Relaxed surfaces of Pb7SnTe8 (Fm-3m)

Miller indices refer to the conventional cell with roughly a = 13.1 Å. A slab's termination, or an adsorbate's site, needn't be the most stable one. Unless it was free, the lattice is the bulk crystal's, which may come from another functional.

A (100) slab (14 Pb, 2 Sn and 16 Te atoms), relaxed in r2SCAN+rVV10 with the first 16 atoms held:
32
Lattice="9.1523 0 0 0 9.1523 0 0 0 24.1622" pbc="T T F"
Te 4.576 0 10.446
Pb 2.288 2.288 10.446
Pb 6.864 2.288 10.446
Te 0 4.576 10.446
Te 4.576 4.576 10.411
Pb 2.288 6.864 10.446
Pb 6.864 6.864 10.446
Te 0 0 10.481
Sn 0 0 13.682
Pb 4.576 0 13.682
Te 2.264 2.264 13.682
Te 6.889 2.264 13.682
Pb 0 4.576 13.682
Pb 4.576 4.576 13.682
Te 2.264 6.889 13.682
Te 6.889 6.889 13.682
Te 2.312 2.312 7.309
Te 6.84 2.312 7.309
Te 2.312 6.84 7.309
Te 6.84 6.84 7.309
Pb 0 0 7.432
Pb 4.576 0 7.389
Pb 0 4.576 7.389
Sn 4.576 4.576 7.442
Te 0 0 16.734
Pb 2.288 2.288 16.728
Pb 6.864 2.288 16.728
Pb 2.288 6.864 16.728
Pb 6.864 6.864 16.728
Te 4.576 0 16.841
Te 0 4.576 16.841
Te 4.576 4.576 16.809

A (100) slab (14 Pb, 2 Sn and 16 Te atoms), relaxed in r2SCAN+rVV10 with the first 16 atoms held:
32
Lattice="9.1523 0 0 0 9.1523 0 0 0 24.1622" pbc="T T F"
Pb 4.576 0 6.139
Te 2.312 2.312 6.059
Te 6.84 2.312 6.059
Pb 0 4.576 6.139
Te 2.312 6.84 6.059
Te 6.84 6.84 6.059
Pb 0 0 6.182
Sn 4.576 4.576 6.192
Te 0 0 9.231
Te 4.576 0 9.196
Pb 2.288 2.288 9.196
Pb 6.864 2.288 9.196
Te 0 4.576 9.196
Te 4.576 4.576 9.161
Pb 2.288 6.864 9.196
Pb 6.864 6.864 9.196
Te 2.264 2.264 12.548
Te 6.888 2.264 12.548
Te 2.264 6.888 12.548
Te 6.888 6.888 12.548
Sn 0 0 12.711
Pb 4.576 0 12.676
Pb 0 4.576 12.676
Pb 4.576 4.576 12.67
Pb 2.29 2.29 15.574
Pb 6.862 2.29 15.574
Pb 2.29 6.862 15.574
Pb 6.862 6.862 15.574
Te 0 0 15.686
Te 4.576 4.576 15.744
Te 4.576 0 15.772
Te 0 4.576 15.772

A (100) slab (14 Pb, 2 Sn and 16 Te atoms), relaxed in r2SCAN+rVV10 with the first 16 atoms held:
32
Lattice="9.1523 0 0 0 9.1523 0 0 0 24.1622" pbc="T T F"
Te 4.576 0 6.071
Te 0 4.576 6.071
Te 4.576 4.576 6.103
Te 0 0 6.178
Pb 2.288 2.288 6.184
Pb 6.864 2.288 6.184
Pb 2.288 6.864 6.184
Pb 6.864 6.864 6.184
Sn 0 0 9.231
Pb 4.576 0 9.231
Te 2.264 2.264 9.231
Te 6.889 2.264 9.231
Pb 0 4.576 9.231
Pb 4.576 4.576 9.231
Te 2.264 6.889 9.231
Te 6.889 6.889 9.231
Te 0 0 12.555
Te 4.576 0 12.566
Te 0 4.576 12.566
Te 4.576 4.576 12.622
Pb 2.285 2.285 12.713
Pb 6.868 2.285 12.713
Pb 2.285 6.868 12.713
Pb 6.868 6.868 12.713
Pb 0 0 15.584
Pb 4.576 0 15.603
Pb 0 4.576 15.603
Sn 4.576 4.576 15.567
Te 2.312 2.312 15.785
Te 6.84 2.312 15.785
Te 2.312 6.84 15.785
Te 6.84 6.84 15.785

A (100) slab with CO added as an adsorbate (1 C, 1 O, 14 Pb, 2 Sn and 16 Te atoms), relaxed in r2SCAN+rVV10 with the first 16 atoms held:
34
Lattice="9.1523 0 0 0 9.1523 0 0 0 24.1622" pbc="T T F"
Te 4.576 0 6.071
Te 0 4.576 6.071
Te 4.576 4.576 6.103
Te 0 0 6.178
Pb 2.288 2.288 6.184
Pb 6.864 2.288 6.184
Pb 2.288 6.864 6.184
Pb 6.864 6.864 6.184
Sn 0 0 9.231
Pb 4.576 0 9.231
Te 2.264 2.264 9.231
Te 6.889 2.264 9.231
Pb 0 4.576 9.231
Pb 4.576 4.576 9.231
Te 2.264 6.889 9.231
Te 6.889 6.889 9.231
Te 0.001 4.555 12.551
Te 4.578 4.553 12.62
Te 0.001 9.128 12.559
Te 4.576 9.131 12.563
Pb 2.285 2.313 12.713
Pb 6.864 2.315 12.713
Pb 2.279 6.887 12.695
Pb 6.876 6.89 12.694
Pb 4.575 0.099 15.599
Pb 9.151 0.136 15.59
Pb 9.151 4.647 15.616
Sn 4.573 4.727 15.57
Te 2.296 2.278 15.795
Te 6.861 2.274 15.795
Te 2.33 6.802 15.779
Te 6.818 6.805 15.778
C 9.146 5.907 18.561
O 9.145 6.771 19.285

A (100) slab with CO added as an adsorbate (1 C, 1 O, 14 Pb, 2 Sn and 16 Te atoms), relaxed in r2SCAN+rVV10 with the first 16 atoms held:
34
Lattice="9.1523 0 0 0 9.1523 0 0 0 24.1622" pbc="T T F"
Pb 4.576 0 6.139
Te 2.312 2.312 6.059
Te 6.84 2.312 6.059
Pb 0 4.576 6.139
Te 2.312 6.84 6.059
Te 6.84 6.84 6.059
Pb 0 0 6.182
Sn 4.576 4.576 6.192
Te 0 0 9.231
Te 4.576 0 9.196
Pb 2.288 2.288 9.196
Pb 6.864 2.288 9.196
Te 0 4.576 9.196
Te 4.576 4.576 9.161
Pb 2.288 6.864 9.196
Pb 6.864 6.864 9.196
Te 6.895 2.262 12.548
Te 2.271 6.888 12.538
Te 6.896 6.883 12.547
Te 2.271 2.259 12.552
Pb 0.01 4.576 12.673
Pb 4.583 4.575 12.667
Sn 0.017 9.14 12.694
Pb 4.58 9.145 12.666
Pb 2.297 2.291 15.574
Pb 6.87 2.293 15.57
Pb 2.297 6.858 15.585
Pb 6.869 6.855 15.569
Te 4.583 4.568 15.747
Te 0.006 9.143 15.678
Te 0.006 4.569 15.776
Te 4.585 9.145 15.765
C 2.234 8.246 18.538
O 2.242 9.137 19.228

A (110) slab (21 Pb, 3 Sn and 24 Te atoms), relaxed in r2SCAN+rVV10:
48
Lattice="9.1523 0 0 0 12.9433 0 0 0 28.1976" pbc="T T F"
Te 6.891 0 7.238
Te 6.925 6.472 7.275
Pb 6.869 3.227 7.541
Pb 6.869 9.716 7.541
Pb 4.808 0 9.488
Pb 8.914 0 9.522
Te 4.543 3.236 9.474
Te 0.009 3.265 9.492
Pb 4.795 6.472 9.493
Sn 8.884 6.472 9.479
Te 0.009 9.678 9.492
Te 4.543 9.707 9.474
Pb 6.855 3.231 11.675
Te 6.904 6.472 11.735
Pb 6.855 9.712 11.675
Te 2.329 0 11.845
Te 6.842 0 11.799
Te 2.298 6.472 11.801
Pb 2.287 3.244 11.9
Pb 2.287 9.699 11.9
Pb 0.153 0 14.099
Sn 4.356 0 14.099
Te 4.581 3.201 14.099
Te 9.127 3.237 14.099
Pb 0.178 6.472 14.099
Pb 4.393 6.472 14.099
Te 4.581 9.742 14.099
Te 9.127 9.706 14.099
Pb 2.287 3.244 16.297
Pb 2.287 9.699 16.297
Te 2.329 0 16.352
Te 6.842 0 16.399
Te 2.298 6.472 16.396
Pb 6.855 3.231 16.523
Te 6.904 6.472 16.462
Pb 6.855 9.712 16.523
Pb 4.808 0 18.709
Pb 8.914 0 18.676
Te 4.543 3.236 18.724
Te 0.009 3.265 18.705
Pb 4.795 6.472 18.705
Sn 8.884 6.472 18.718
Te 0.009 9.678 18.705
Te 4.543 9.707 18.724
Pb 6.869 3.227 20.656
Pb 6.869 9.716 20.656
Te 6.925 6.472 20.923
Te 6.891 0 20.959

A (210) slab (28 Pb, 4 Sn and 32 Te atoms), relaxed in r2SCAN+rVV10 with the first 32 atoms held:
64
Lattice="12.9433 0 0 -6.4716 14.471 0 0 0 24.5963" pbc="T T F"
Pb 0 0 10.135
Te 3.271 0 10.135
Sn 6.472 0 10.135
Te 9.673 0 10.135
Pb -3.236 7.236 10.135
Pb 3.236 7.236 10.135
Te 6.472 7.251 10.104
Te 0 7.22 10.166
Te 0 2.925 11.598
Pb 3.236 2.894 11.582
Te 6.472 2.863 11.567
Pb 9.707 2.894 11.582
Te -3.236 10.13 11.582
Pb 0 10.13 11.582
Te 3.236 10.13 11.582
Pb 6.472 10.13 11.582
Sn 0 5.788 13.029
Te 3.201 5.788 13.029
Pb 6.472 5.788 13.029
Te 9.742 5.788 13.029
Pb -3.236 13.024 13.029
Te 0 13.039 12.998
Pb 3.236 13.024 13.029
Te 6.472 13.008 13.061
Pb 0 1.447 14.477
Te 3.236 1.447 14.477
Pb 6.472 1.447 14.477
Te 9.707 1.447 14.477
Pb -3.236 8.683 14.477
Te 0 8.652 14.461
Pb 3.236 8.683 14.477
Te 6.472 8.714 14.492
Te 0 1.327 7.345
Te -3.259 8.581 7.34
Te 3.259 8.581 7.34
Te 6.472 1.272 7.407
Pb 3.232 1.514 7.527
Pb 9.712 1.514 7.527
Pb 0 8.774 7.567
Sn 6.472 8.771 7.581
Pb 0 4.041 8.741
Pb 6.472 4.017 8.732
Te 3.237 4.287 8.703
Te 9.707 4.287 8.703
Pb -3.231 11.268 8.73
Pb 3.231 11.268 8.73
Te 6.472 11.491 8.692
Te 0 11.566 8.735
Te 0 4.423 15.814
Pb 0 11.874 15.837
Te 6.472 4.408 15.887
Pb 3.239 4.659 15.878
Pb 9.705 4.659 15.878
Te -3.268 11.632 15.896
Te 3.268 11.632 15.896
Sn 6.472 11.926 15.854
Pb 0 7.163 17.082
Pb 6.472 7.183 17.091
Pb -3.221 14.387 17.085
Pb 3.221 14.387 17.085
Te 0 0.038 17.251
Te 6.472 0.081 17.278
Te -3.234 7.346 17.292
Te 3.234 7.346 17.292

A (311) slab (21 Pb, 3 Sn and 24 Te atoms), relaxed in r2SCAN+rVV10 with the first 20 atoms held:
48
Lattice="9.1523 0 0 -4.5761 15.1774 0 0 0 28.0789" pbc="T T F"
Te 0 2.76 12.088
Te 4.576 2.774 12.057
Te -2.313 10.37 12.099
Te 2.313 10.37 12.099
Pb 2.288 4.829 13.064
Pb 6.864 4.829 13.064
Pb 0 12.418 13.064
Sn 4.576 12.418 13.064
Te 4.576 6.899 14.039
Te -2.313 14.465 14.029
Te 2.313 14.465 14.029
Te 0 6.884 14.071
Pb 0 1.38 15.015
Pb 4.576 1.38 15.015
Pb -2.288 8.968 15.015
Pb 2.288 8.968 15.015
Te 2.264 3.472 16.001
Te 6.889 3.472 16.001
Te 0 11.038 15.991
Te 4.576 11.053 15.959
Pb 0 0.135 7.582
Pb 4.576 0.179 7.554
Te 2.277 2.089 8.149
Te 6.875 2.089 8.149
Pb 0 4.221 9.472
Sn 4.576 4.274 9.545
Te 0 13.74 10.038
Te 4.576 13.717 10.104
Te 2.322 6.211 10.179
Te 6.83 6.211 10.179
Pb 2.284 0.505 10.934
Pb 6.869 0.505 10.934
Pb 4.576 8.311 11.349
Pb 0 8.317 11.396
Pb -2.289 13.076 16.724
Pb 2.289 13.076 16.724
Pb 4.576 5.66 17.124
Sn 0 5.702 17.155
Te 0 15.159 17.887
Te 4.576 15.154 17.907
Te -2.23 7.595 18.005
Te 2.23 7.595 18.005
Pb 2.285 1.973 18.596
Pb 6.868 1.973 18.596
Te 0 4.174 19.899
Te 4.576 4.141 19.961
Pb 2.293 6.074 20.536
Pb 6.86 6.074 20.536

A (210) slab (28 Pb, 4 Sn and 32 Te atoms), relaxed in r2SCAN+rVV10 with the first 32 atoms held:
64
Lattice="12.9433 0 0 -6.4716 14.471 0 0 0 27.4905" pbc="T T F"
Te 6.472 10.145 11.536
Pb 0 2.894 11.567
Te 3.271 2.894 11.567
Sn 6.472 2.894 11.567
Te 9.673 2.894 11.567
Pb -3.236 10.13 11.567
Te 0 10.114 11.598
Pb 3.236 10.13 11.567
Te 0 5.819 13.029
Pb 3.236 5.788 13.014
Te 6.472 5.757 12.998
Pb 9.707 5.788 13.014
Te -3.236 13.024 13.014
Pb 0 13.024 13.014
Te 3.236 13.024 13.014
Pb 6.472 13.024 13.014
Te 6.472 1.463 14.43
Te 0 1.432 14.492
Pb 3.236 1.447 14.461
Pb 9.707 1.447 14.461
Te -3.201 8.683 14.461
Sn 0 8.683 14.461
Te 3.201 8.683 14.461
Pb 6.472 8.683 14.461
Pb 0 4.341 15.908
Te 3.236 4.341 15.908
Pb 6.472 4.341 15.908
Te 9.707 4.341 15.908
Te 0 11.546 15.893
Pb -3.236 11.577 15.908
Pb 3.236 11.577 15.908
Te 6.472 11.608 15.924
Te 0 8.811 7.251
Te 6.472 8.859 7.284
Pb -3.225 8.845 7.529
Pb 3.225 8.845 7.529
Te -3.267 11.591 8.738
Te 3.267 11.591 8.738
Sn 6.472 11.444 8.817
Pb 0 11.487 8.83
Pb 0 7.479 9.97
Pb 6.472 7.467 9.973
Te -3.236 7.263 10.1
Te 3.236 7.263 10.1
Te 6.472 14.466 10.231
Pb 3.229 0.033 10.345
Pb 9.714 0.033 10.345
Te 6.472 0.056 10.254
Pb 3.234 7.219 17.124
Pb 9.709 7.219 17.124
Te 0 7.304 17.169
Te 6.472 7.266 17.243
Te -3.268 14.427 17.37
Te 3.268 14.427 17.37
Pb 0 14.217 17.474
Sn 6.472 14.19 17.512
Pb 0 10.248 18.694
Pb 6.472 10.236 18.689
Te -3.236 10.122 18.763
Te 3.236 10.122 18.763
Pb -3.228 12.887 19.952
Pb 3.228 12.887 19.952
Te 0 12.973 20.219
Te 6.472 12.994 20.17

A (111) slab (14 Pb, 2 Sn and 16 Te atoms), relaxed in r2SCAN+rVV10 with the first 12 atoms held:
32
Lattice="9.1523 0 0 -4.5761 7.9261 0 0 0 29.3656" pbc="T T F"
Te 0 0 12.815
Te 4.576 0.028 12.795
Te 2.313 3.949 12.795
Te 6.84 3.949 12.795
Pb 2.288 1.321 14.683
Pb 6.864 1.321 14.683
Pb 0 5.284 14.683
Pb 4.576 5.284 14.683
Te 0 2.614 16.571
Te 4.576 2.642 16.551
Te -2.313 6.619 16.571
Te 2.313 6.619 16.571
Pb 4.485 0.05 7.608
Pb 6.775 4.017 7.608
Te 0.019 5.273 9.011
Te 6.833 1.339 9.052
Te 2.298 1.383 9.077
Te 4.527 5.244 9.077
Sn 4.496 2.688 10.755
Pb -2.342 6.636 10.788
Pb -0.021 2.655 11.11
Pb 2.266 6.617 11.11
Sn -4.549 7.91 18.21
Pb 2.307 3.952 18.276
Pb -2.217 3.919 18.609
Pb 0.074 7.887 18.609
Te 2.242 1.325 20.309
Te 6.925 1.286 20.311
Te 0.039 5.261 20.348
Te 4.55 5.322 20.309
Pb 4.658 2.595 21.707
Pb -2.22 6.566 21.739

A (100) slab (21 Pb, 3 Sn and 24 Te atoms), relaxed in r2SCAN+rVV10 with the first 16 atoms held:
48
Lattice="9.1523 0 0 0 9.1523 0 0 0 30.6339" pbc="T T F"
Sn 0 0 13.682
Pb 4.576 0 13.682
Te 2.264 2.264 13.682
Te 6.889 2.264 13.682
Pb 0 4.576 13.682
Pb 4.576 4.576 13.682
Te 2.264 6.889 13.682
Te 6.889 6.889 13.682
Te 0 0 16.883
Te 4.576 0 16.917
Pb 2.288 2.288 16.917
Pb 6.864 2.288 16.917
Te 0 4.576 16.917
Pb 2.288 6.864 16.917
Pb 6.864 6.864 16.917
Te 4.576 4.576 16.952
Te 2.311 2.311 7.19
Te 6.842 2.311 7.19
Te 2.311 6.842 7.19
Te 6.842 6.842 7.19
Pb 4.576 0 7.345
Pb 0 4.576 7.345
Pb 0 0 7.389
Sn 4.576 4.576 7.392
Pb 2.285 2.285 10.3
Pb 6.867 2.285 10.3
Pb 2.285 6.867 10.3
Pb 6.867 6.867 10.3
Te 4.576 0 10.403
Te 0 4.576 10.403
Te 4.576 4.576 10.366
Te 0 0 10.451
Te 2.312 2.312 20.201
Te 6.84 2.312 20.201
Te 2.312 6.84 20.201
Te 6.84 6.84 20.201
Pb 0 0 20.28
Pb 4.576 0 20.3
Pb 0 4.576 20.3
Sn 4.576 4.576 20.306
Pb 2.284 2.284 23.251
Pb 6.868 2.284 23.251
Te 4.576 4.576 23.326
Pb 2.284 6.868 23.251
Pb 6.868 6.868 23.251
Te 0 0 23.397
Te 4.576 0 23.429
Te 0 4.576 23.429
